Relaxed structures from a DFT study of S on P's site at the antiphase boundary on (110) in InP (F-43m)

They can include metastable forms and reference structures, such as a clean host or a free molecule. Learned potentials proposed many of the starting structures, and made any amorphous part.

A guest at one site (In96P95S, charge +1), relaxed in r2SCAN:
192
Lattice="0 11.8138 0 -12.5304 0 0 0 0 33.4291" pbc="T T T"
In -10.442 3.291 1.043
P -8.352 4.762 0.994
P -4.176 4.767 0.993
P 0 4.762 0.994
P -8.352 10.665 0.991
P -4.176 10.665 0.99
P -0.001 10.665 0.991
In -6.261 3.289 1.057
In -2.091 3.289 1.057
In -10.442 9.191 1.064
In -6.264 9.19 1.06
In -2.089 9.19 1.06
In -8.331 0.332 3.055
In -4.176 0.328 3.06
In -0.021 0.332 3.055
P -10.441 1.782 3.141
In -8.351 6.25 3.058
In -4.176 6.246 3.064
In -0.001 6.25 3.058
P -6.257 1.813 3.161
P -2.095 1.813 3.161
P -10.441 7.719 3.172
P -6.265 7.721 3.17
P -2.087 7.721 3.17
In -10.441 3.384 5.104
P -12.522 10.689 5.146
P -8.36 10.689 5.146
P -4.176 10.682 5.149
In -6.25 3.301 5.246
In -2.102 3.301 5.246
P -8.335 4.78 5.157
P -4.176 4.783 5.151
P -0.017 4.78 5.157
In -10.441 9.208 5.262
In -6.262 9.211 5.26
In -2.09 9.211 5.26
In -4.176 0.184 7.332
In -12.527 6.104 7.342
In -8.355 6.104 7.342
In -4.176 6.1 7.337
In -8.263 0.123 7.354
In -0.09 0.123 7.354
P -6.261 1.747 7.352
P -2.091 1.747 7.352
S -10.441 1.757 7.371
P -10.441 7.64 7.353
P -6.267 7.64 7.351
P -2.085 7.64 7.351
P -6.266 8.614 9.343
P -2.086 8.614 9.343
P -10.441 2.694 9.354
P -6.26 2.703 9.354
P -2.093 2.703 9.354
In -8.337 4.245 9.366
In -0.016 4.245 9.366
In -4.176 4.251 9.372
P -10.441 8.595 9.355
In -12.515 10.128 9.428
In -8.368 10.128 9.428
In -4.176 10.155 9.375
In -6.266 7.035 11.442
In -2.086 7.035 11.442
In -10.441 1.101 11.464
In -6.255 1.131 11.451
In -2.097 1.131 11.451
P -12.528 5.559 11.548
P -8.354 5.559 11.548
P -4.176 5.572 11.549
In -10.441 7.023 11.458
P -8.344 11.475 11.574
P -4.176 11.469 11.555
P -0.008 11.475 11.574
P -10.441 2.627 13.524
P -6.261 2.624 13.534
P -2.091 2.624 13.534
P -10.441 8.526 13.535
P -6.264 8.523 13.532
P -2.088 8.523 13.532
In -8.349 4.095 13.636
In -4.176 4.102 13.634
In -0.004 4.095 13.636
In -4.176 9.997 13.637
In -8.35 9.993 13.651
In -0.002 9.993 13.651
In -10.442 1.144 15.631
In -6.262 1.144 15.635
In -2.091 1.144 15.635
In -10.442 7.049 15.638
In -6.264 7.049 15.636
In -2.089 7.049 15.636
P -8.353 5.576 15.705
P -4.176 5.577 15.707
P 0 5.576 15.705
P -8.353 11.486 15.709
P -4.176 11.481 15.704
P 0 11.486 15.708
P -10.442 2.624 17.714
P -6.265 2.623 17.718
P -2.089 2.623 17.718
P -10.442 8.531 17.719
P -6.266 8.531 17.717
P -2.088 8.531 17.717
In -8.353 4.096 17.8
In -4.177 4.097 17.802
In 0 4.096 17.8
In -8.354 10.005 17.803
In -4.177 10.004 17.801
In 0 10.005 17.803
In -10.442 1.141 19.795
In -6.265 1.14 19.797
In -2.089 1.141 19.797
In -10.442 7.047 19.797
In -6.266 7.048 19.796
In -2.088 7.048 19.796
P -8.354 5.575 19.889
P -4.177 5.576 19.89
P 0 5.575 19.89
P -8.354 11.483 19.892
P -4.177 11.482 19.891
P 0 11.483 19.892
P -10.442 2.615 21.867
P -6.265 2.615 21.868
P -2.089 2.615 21.868
P -10.442 8.521 21.869
P -6.266 8.521 21.868
P -2.088 8.521 21.868
In -8.354 4.079 21.985
In -4.177 4.079 21.985
In -0.001 4.079 21.985
In -8.354 9.985 21.986
In -4.177 9.985 21.985
In 0 9.985 21.986
In -10.442 1.286 24.045
In -6.265 1.286 24.047
In -2.089 1.286 24.047
In -10.442 7.193 24.048
In -6.266 7.193 24.047
In -2.089 7.193 24.047
P -8.354 5.658 24.068
P -4.177 5.658 24.068
P 0 5.658 24.068
P -8.354 11.565 24.068
P -4.177 11.564 24.068
P 0 11.565 24.068
In -10.442 3.142 26.075
In -6.266 3.142 26.076
In -2.089 3.142 26.076
P -8.354 4.678 26.058
P -4.177 4.678 26.058
P 0 4.678 26.058
In -10.442 9.049 26.077
In -6.266 9.049 26.076
In -2.089 9.049 26.076
P -8.354 10.585 26.058
P -4.177 10.585 26.058
P 0 10.585 26.058
In -8.353 0.351 28.138
In -4.177 0.351 28.138
In -0.001 0.351 28.138
In -8.354 6.258 28.138
In -4.177 6.258 28.137
In 0 6.258 28.138
P -10.442 1.814 28.255
P -6.265 1.815 28.257
P -2.089 1.815 28.257
P -10.442 7.722 28.258
P -6.266 7.722 28.257
P -2.089 7.722 28.257
P -8.354 4.762 30.236
P -4.177 4.761 30.235
P 0 4.762 30.236
P -8.354 10.668 30.235
P -4.177 10.668 30.235
P 0 10.668 30.235
In -10.442 3.29 30.324
In -6.265 3.289 30.326
In -2.089 3.289 30.326
In -10.442 9.196 30.328
In -6.265 9.196 30.327
In -2.089 9.196 30.327
In -8.35 0.332 32.323
In -4.177 0.331 32.324
In -0.003 0.332 32.323
In -8.354 6.24 32.323
In -4.177 6.24 32.322
In 0.001 6.24 32.324
P -10.442 1.802 32.403
P -6.264 1.807 32.408
P -2.089 1.807 32.408
P -10.442 7.714 32.41
P -6.265 7.712 32.407
P -2.088 7.712 32.407

A guest at one site (In96P95S, charge +1), relaxed in r2SCAN:
192
Lattice="0 11.8138 0 -12.5304 0 0 0 0 33.4291" pbc="T T T"
P 0 4.748 1.005
P -8.348 4.763 0.987
P -4.183 4.763 0.987
P -8.357 10.671 1.001
P -4.174 10.671 1.001
P 0 10.667 0.998
In -10.429 3.288 1.057
In -6.266 3.28 1.061
In -2.102 3.288 1.057
In -10.442 9.192 1.066
In -6.265 9.197 1.067
In -2.088 9.192 1.066
In 0 6.299 3.004
In -8.349 0.337 3.073
In -4.182 0.337 3.073
In 0 0.326 3.072
In -8.343 6.24 3.053
In -4.188 6.24 3.053
P -10.452 1.816 3.163
P -6.265 1.818 3.172
P -2.079 1.816 3.163
P -10.432 7.715 3.185
P -6.265 7.723 3.171
P -2.099 7.715 3.185
S 0 4.755 5.13
P -8.351 4.795 5.153
P -4.18 4.796 5.153
P -8.353 10.684 5.152
P -4.178 10.684 5.151
P 0 10.683 5.153
In -10.358 3.25 5.27
In -2.173 3.25 5.27
In -6.265 3.299 5.27
In -10.441 9.225 5.267
In -6.265 9.213 5.266
In -2.09 9.225 5.267
In -8.35 0.186 7.338
In -4.18 0.186 7.337
In 0 0.172 7.344
P -10.435 7.633 7.336
P -2.095 7.633 7.336
P -10.453 1.726 7.363
P -6.265 1.73 7.356
P -2.077 1.726 7.363
In -8.344 6.097 7.353
In -4.186 6.097 7.353
In 0 6.106 7.401
P -6.265 7.643 7.353
P -10.448 8.599 9.337
P -6.265 8.618 9.345
P -2.082 8.599 9.337
P -10.431 2.7 9.353
P -6.265 2.7 9.351
P -2.099 2.701 9.353
In -8.345 4.244 9.382
In -4.186 4.244 9.383
In 0 4.197 9.392
In -8.361 10.146 9.374
In -4.17 10.146 9.374
In 0 10.142 9.382
In -6.265 1.122 11.444
In -10.437 7.033 11.443
In -6.265 7.042 11.443
In -2.093 7.033 11.443
In -10.44 1.119 11.452
In -2.09 1.119 11.452
P 0 5.57 11.536
P -8.354 11.469 11.549
P -4.176 11.469 11.549
P -8.349 5.57 11.553
P -4.18 5.57 11.553
P 0 11.471 11.551
P -10.441 2.625 13.528
P -6.265 2.619 13.528
P -2.089 2.625 13.528
P -10.442 8.528 13.527
P -6.265 8.531 13.532
P -2.088 8.528 13.527
In -8.35 4.095 13.634
In -4.179 4.095 13.634
In 0 4.097 13.624
In -8.354 10.001 13.634
In -4.176 10.001 13.634
In 0 10 13.635
In -10.442 1.146 15.631
In -6.265 1.144 15.631
In -2.087 1.146 15.631
In -10.441 7.051 15.63
In -6.265 7.052 15.632
In -2.088 7.051 15.63
P -8.353 5.577 15.703
P -4.177 5.577 15.703
P 0 5.577 15.695
P -8.354 11.485 15.702
P -4.175 11.485 15.702
P 0 11.485 15.702
P -10.442 2.625 17.715
P -6.265 2.624 17.715
P -2.088 2.625 17.715
P -10.442 8.531 17.714
P -6.265 8.533 17.715
P -2.088 8.531 17.714
In -8.353 4.098 17.797
In -4.177 4.098 17.797
In 0 4.099 17.793
In -8.354 10.006 17.796
In -4.176 10.006 17.796
In 0 10.005 17.796
In -10.442 1.142 19.793
In -6.265 1.141 19.793
In -2.088 1.142 19.793
In -10.442 7.049 19.793
In -6.265 7.049 19.793
In -2.088 7.049 19.793
P -8.353 5.576 19.888
P -4.177 5.576 19.888
P 0 5.576 19.886
P -8.354 11.483 19.888
P -4.176 11.483 19.888
P 0 11.483 19.888
P -10.442 2.615 21.867
P -6.265 2.615 21.867
P -2.088 2.615 21.867
P -10.442 8.521 21.867
P -6.265 8.522 21.867
P -2.088 8.521 21.867
In -8.353 4.079 21.982
In -4.177 4.079 21.982
In 0 4.08 21.982
In -8.354 9.986 21.982
In -4.176 9.986 21.982
In 0 9.986 21.982
In -10.442 1.286 24.045
In -6.265 1.286 24.045
In -2.088 1.287 24.045
In -10.442 7.194 24.045
In -6.265 7.194 24.044
In -2.088 7.194 24.045
P -8.353 5.658 24.067
P -4.177 5.658 24.067
P 0 5.658 24.069
P -8.354 11.565 24.068
P -4.176 11.565 24.068
P 0 11.565 24.068
In -10.442 3.142 26.075
In -6.265 3.142 26.075
In -2.088 3.142 26.075
P -8.353 4.678 26.057
P -4.177 4.678 26.057
P 0 4.678 26.06
In -10.442 9.049 26.076
In -6.265 9.05 26.074
In -2.088 9.049 26.076
P -8.354 10.585 26.058
P -4.176 10.585 26.058
P 0 10.585 26.059
In -8.354 0.352 28.137
In -4.176 0.352 28.137
In 0 0.352 28.138
In -8.353 6.258 28.136
In -4.178 6.258 28.136
In 0 6.258 28.141
P -10.442 1.817 28.259
P -6.265 1.815 28.258
P -2.088 1.817 28.259
P -10.442 7.722 28.259
P -6.265 7.723 28.258
P -2.088 7.722 28.26
P -8.352 4.763 30.236
P -4.178 4.763 30.236
P 0 4.762 30.245
P -8.355 10.669 30.237
P -4.175 10.669 30.237
P 0 10.67 30.238
In -10.441 3.29 30.328
In -6.265 3.287 30.328
In -2.09 3.29 30.328
In -10.443 9.196 30.328
In -6.265 9.198 30.326
In -2.088 9.196 30.329
In -8.355 0.329 32.326
In -4.176 0.329 32.326
In 0 0.331 32.326
In -8.351 6.244 32.319
In -4.18 6.244 32.319
In 0 6.243 32.33
P -10.443 1.806 32.411
P -6.265 1.802 32.41
P -2.088 1.806 32.411
P -10.442 7.714 32.414
P -6.265 7.72 32.411
P -2.089 7.714 32.414

A guest at one site (In96P95S, charge +1), relaxed in r2SCAN:
192
Lattice="0 11.8138 0 -12.5304 0 0 0 0 33.4291" pbc="T T T"
In -10.442 3.333 0.986
P -8.343 4.76 1.009
P -4.177 4.771 0.998
P -0.01 4.76 1.009
P -12.519 10.673 0.984
P -8.364 10.673 0.984
P -4.177 10.671 0.995
In -6.252 3.283 1.057
In -2.101 3.283 1.057
In -10.442 9.18 1.072
In -6.263 9.191 1.074
In -2.09 9.191 1.074
In -8.278 0.287 3.071
In -4.177 0.329 3.073
In -0.075 0.287 3.071
In -4.177 6.246 3.077
In -8.354 6.252 3.078
In 0.001 6.252 3.078
S -10.442 1.815 3.166
P -6.262 1.831 3.173
P -2.091 1.831 3.173
P -10.442 7.72 3.176
P -6.266 7.722 3.176
P -2.087 7.722 3.176
P -8.345 4.763 5.142
P -0.008 4.762 5.142
P -4.177 4.777 5.155
P -12.516 10.691 5.165
P -8.367 10.691 5.165
P -4.177 10.687 5.155
In -6.253 3.3 5.291
In -2.1 3.3 5.291
In -10.442 9.202 5.275
In -6.264 9.218 5.27
In -2.09 9.218 5.27
In -10.442 3.354 5.358
In -8.352 6.09 7.343
In -4.177 6.099 7.343
In -0.001 6.09 7.343
P -6.268 7.636 7.348
P -2.085 7.636 7.348
In -8.337 0.184 7.361
In -4.177 0.182 7.35
In -0.017 0.184 7.361
P -10.442 1.701 7.362
P -6.26 1.727 7.365
P -2.094 1.728 7.365
P -10.442 7.629 7.352
P -10.442 2.707 9.341
P -10.442 8.605 9.345
P -6.266 8.604 9.345
P -2.087 8.604 9.345
P -6.261 2.707 9.354
P -2.092 2.707 9.354
In -8.349 4.24 9.38
In -4.177 4.248 9.38
In -0.004 4.24 9.38
In -8.353 10.136 9.385
In -4.177 10.139 9.378
In -0.001 10.136 9.385
In -10.442 1.126 11.442
In -6.262 1.126 11.445
In -2.091 1.126 11.445
In -10.442 7.033 11.444
In -6.266 7.032 11.444
In -2.088 7.032 11.444
P -8.353 11.476 11.549
P -4.177 11.471 11.549
P 0 11.476 11.549
P -8.354 5.568 11.551
P -4.177 5.57 11.554
P 0.001 5.568 11.55
P -10.442 2.623 13.527
P -6.265 2.623 13.53
P -2.089 2.623 13.53
P -10.442 8.531 13.528
P -6.266 8.531 13.528
P -2.087 8.531 13.528
In -8.353 4.095 13.631
In -4.177 4.095 13.633
In 0 4.095 13.631
In -8.354 10.004 13.631
In -4.177 10.002 13.632
In 0.001 10.004 13.631
In -10.442 1.146 15.628
In -6.265 1.145 15.63
In -2.089 1.145 15.63
In -10.442 7.053 15.628
In -6.265 7.053 15.628
In -2.088 7.053 15.628
P -8.354 5.578 15.701
P -4.177 5.58 15.702
P 0 5.578 15.701
P -8.354 11.486 15.702
P -4.177 11.485 15.702
P 0 11.486 15.702
P -10.442 2.626 17.714
P -6.265 2.626 17.715
P -2.088 2.626 17.715
P -10.442 8.532 17.714
P -6.265 8.532 17.714
P -2.088 8.532 17.714
In -8.353 4.099 17.794
In -4.177 4.099 17.794
In 0 4.099 17.794
In -8.354 10.006 17.794
In -4.177 10.005 17.794
In 0 10.006 17.794
In -10.442 1.142 19.791
In -6.265 1.142 19.791
In -2.088 1.142 19.791
In -10.442 7.049 19.791
In -6.265 7.049 19.79
In -2.088 7.049 19.79
P -8.354 5.576 19.888
P -4.177 5.577 19.888
P 0 5.576 19.888
P -8.354 11.483 19.887
P -4.177 11.483 19.888
P 0 11.483 19.887
P -10.442 2.615 21.867
P -6.265 2.615 21.866
P -2.088 2.615 21.866
P -10.442 8.521 21.866
P -6.265 8.522 21.866
P -2.088 8.522 21.866
In -8.353 4.079 21.979
In -4.177 4.08 21.979
In 0 4.079 21.979
In -8.354 9.986 21.979
In -4.177 9.986 21.979
In 0 9.986 21.979
In -10.442 1.285 24.042
In -6.265 1.285 24.041
In -2.089 1.285 24.041
In -10.442 7.192 24.042
In -6.265 7.192 24.042
In -2.088 7.192 24.042
P -8.354 5.657 24.068
P -4.177 5.657 24.066
P 0 5.657 24.068
P -8.353 11.564 24.066
P -4.177 11.563 24.066
P 0 11.564 24.066
In -10.442 3.14 26.074
In -6.264 3.141 26.071
In -2.089 3.14 26.071
P -8.354 4.676 26.058
P -4.177 4.678 26.056
P 0 4.676 26.058
In -10.442 9.048 26.072
In -6.265 9.048 26.072
In -2.088 9.048 26.072
P -8.354 10.585 26.057
P -4.177 10.584 26.057
P 0 10.585 26.057
In -4.177 0.349 28.134
In -8.351 0.351 28.132
In -0.002 0.351 28.132
In -8.354 6.258 28.134
In -4.177 6.259 28.132
In 0.001 6.258 28.134
P -10.442 1.813 28.26
P -6.264 1.816 28.256
P -2.09 1.816 28.256
P -10.442 7.723 28.257
P -6.266 7.722 28.257
P -2.087 7.722 28.257
P -8.353 4.763 30.238
P -4.177 4.77 30.237
P 0 4.763 30.238
P -8.353 10.667 30.233
P -4.177 10.665 30.235
P 0 10.667 30.233
In -10.442 3.293 30.323
In -6.261 3.292 30.322
In -2.092 3.293 30.322
In -10.442 9.194 30.326
In -6.265 9.191 30.327
In -2.088 9.191 30.327
In -8.338 0.333 32.313
In -4.177 0.326 32.321
In -0.015 0.333 32.312
In -8.354 6.238 32.325
In -4.177 6.244 32.328
In 0.001 6.238 32.325
P -10.442 1.789 32.407
P -6.259 1.809 32.405
P -2.094 1.809 32.405
P -10.442 7.713 32.412
P -6.269 7.716 32.417
P -2.084 7.716 32.417

A guest at one site (In96P95S, charge +1), relaxed in r2SCAN:
192
Lattice="0 11.8138 0 -12.5304 0 0 0 0 33.4291" pbc="T T T"
P -8.35 4.782 0.998
P -4.179 4.782 0.998
S 0.001 4.762 1.001
P -8.353 10.673 0.998
P -4.177 10.673 0.998
P 0 10.67 0.997
In -10.363 3.234 1.078
In -2.166 3.234 1.078
In -6.265 3.279 1.077
In -10.44 9.204 1.077
In -6.265 9.194 1.077
In -2.089 9.204 1.076
In -8.35 0.336 3.078
In -4.179 0.336 3.078
In 0.001 0.323 3.08
In -8.341 6.24 3.095
In -4.188 6.24 3.095
P -10.452 1.815 3.185
P -6.265 1.815 3.176
P -2.077 1.815 3.185
In 0.001 6.289 3.159
P -10.43 7.717 3.163
P -6.265 7.726 3.176
P -2.099 7.717 3.163
P 0.001 4.745 5.153
P -8.347 4.772 5.163
P -4.182 4.772 5.163
P -8.358 10.681 5.151
P -4.171 10.681 5.151
P 0.001 10.677 5.156
In -10.424 3.302 5.292
In -6.265 3.298 5.284
In -2.105 3.303 5.292
In -10.442 9.211 5.281
In -6.264 9.219 5.279
In -2.087 9.211 5.281
In -8.352 0.182 7.345
In -4.177 0.182 7.345
In 0.001 0.184 7.347
In 0.001 6.092 7.34
P -10.441 1.72 7.359
P -6.264 1.72 7.357
P -2.088 1.72 7.359
In -8.348 6.096 7.351
In -4.181 6.096 7.351
P -10.44 7.629 7.354
P -6.264 7.639 7.356
P -2.088 7.629 7.354
P -10.44 2.703 9.348
P -6.264 2.7 9.348
P -2.089 2.703 9.348
P -10.442 8.608 9.345
P -2.086 8.608 9.345
In -8.35 4.238 9.379
In -4.178 4.238 9.379
In 0.001 4.234 9.373
P -6.264 8.611 9.35
In -8.354 10.143 9.378
In -4.175 10.143 9.378
In 0.001 10.143 9.378
In -10.441 1.126 11.441
In -6.264 1.124 11.441
In -2.087 1.126 11.441
In -10.44 7.032 11.44
In -6.264 7.033 11.442
In -2.088 7.032 11.44
P 0.001 5.568 11.544
P -8.353 11.475 11.549
P -4.175 11.475 11.549
P 0.001 11.475 11.549
P -8.352 5.567 11.551
P -4.176 5.567 11.55
P -10.441 2.624 13.528
P -6.264 2.622 13.528
P -2.087 2.624 13.528
P -10.441 8.53 13.527
P -6.264 8.531 13.528
P -2.087 8.53 13.527
In -8.352 4.095 13.629
In -4.176 4.095 13.629
In 0.001 4.096 13.625
In -8.353 10.002 13.628
In -4.175 10.002 13.628
In 0.001 10.002 13.628
In -10.441 1.146 15.626
In -6.264 1.145 15.626
In -2.087 1.146 15.626
In -10.441 7.052 15.625
In -6.264 7.053 15.626
In -2.087 7.052 15.625
P -12.529 5.578 15.699
P -8.352 5.579 15.701
P -4.176 5.579 15.701
P -12.529 11.485 15.7
P -8.353 11.486 15.7
P -4.175 11.486 15.7
P -10.441 2.626 17.714
P -6.264 2.625 17.714
P -2.087 2.626 17.714
P -10.441 8.532 17.714
P -6.264 8.533 17.714
P -2.087 8.532 17.714
In -12.529 4.099 17.79
In -8.352 4.099 17.791
In -4.176 4.099 17.791
In -12.529 10.006 17.791
In -8.353 10.006 17.791
In -4.175 10.006 17.791
In -10.441 1.142 19.788
In -6.264 1.142 19.787
In -2.087 1.142 19.788
In -10.441 7.049 19.788
In -6.264 7.049 19.787
In -2.087 7.049 19.788
P -12.529 5.577 19.887
P -8.352 5.577 19.886
P -4.176 5.577 19.886
P -12.529 11.483 19.887
P -8.353 11.484 19.886
P -4.175 11.484 19.886
P -10.441 2.616 21.865
P -6.264 2.614 21.865
P -2.087 2.616 21.865
P -10.441 8.521 21.866
P -6.264 8.522 21.865
P -2.087 8.521 21.866
In -12.529 4.08 21.977
In -8.352 4.079 21.975
In -4.176 4.079 21.975
In -12.529 9.987 21.976
In -8.353 9.987 21.976
In -4.175 9.987 21.976
In -10.441 1.285 24.038
In -6.264 1.285 24.039
In -2.088 1.285 24.038
In -10.44 7.191 24.04
In -6.264 7.193 24.038
In -2.088 7.191 24.04
P -8.352 5.657 24.065
P -4.176 5.657 24.065
P 0.001 5.657 24.071
P -8.353 11.564 24.066
P -4.175 11.564 24.066
P 0.001 11.565 24.067
In -10.439 3.141 26.068
In -6.264 3.139 26.07
In -2.09 3.141 26.068
P -8.351 4.679 26.056
P -4.177 4.679 26.056
P 0.001 4.675 26.061
In -10.442 9.048 26.07
In -6.264 9.049 26.067
In -2.087 9.048 26.07
P -8.353 10.585 26.057
P -4.175 10.585 26.057
P 0.001 10.585 26.057
In -8.354 0.348 28.134
In -4.175 0.348 28.134
In 0.001 0.349 28.133
In -8.349 6.264 28.127
In -4.18 6.264 28.127
In 0.001 6.262 28.132
P -10.442 1.815 28.255
P -6.264 1.812 28.256
P -2.087 1.815 28.256
P -10.441 7.724 28.259
P -6.264 7.732 28.258
P -2.088 7.724 28.259
P -8.347 4.766 30.227
P -4.182 4.766 30.227
P 0.001 4.751 30.241
P -8.357 10.674 30.244
P -4.172 10.674 30.244
P 0.001 10.669 30.238
In -10.428 3.293 30.316
In -6.265 3.284 30.323
In -2.101 3.293 30.317
In -10.442 9.195 30.328
In -6.264 9.202 30.33
In -2.087 9.195 30.328
In -8.35 0.335 32.335
In -4.179 0.335 32.335
In 0.001 0.322 32.331
In -8.341 6.236 32.315
In -4.188 6.236 32.314
In 0.001 6.294 32.259
P -10.453 1.816 32.403
P -6.265 1.814 32.412
P -2.076 1.816 32.403
P -10.431 7.711 32.426
P -6.264 7.721 32.414
P -2.098 7.711 32.426
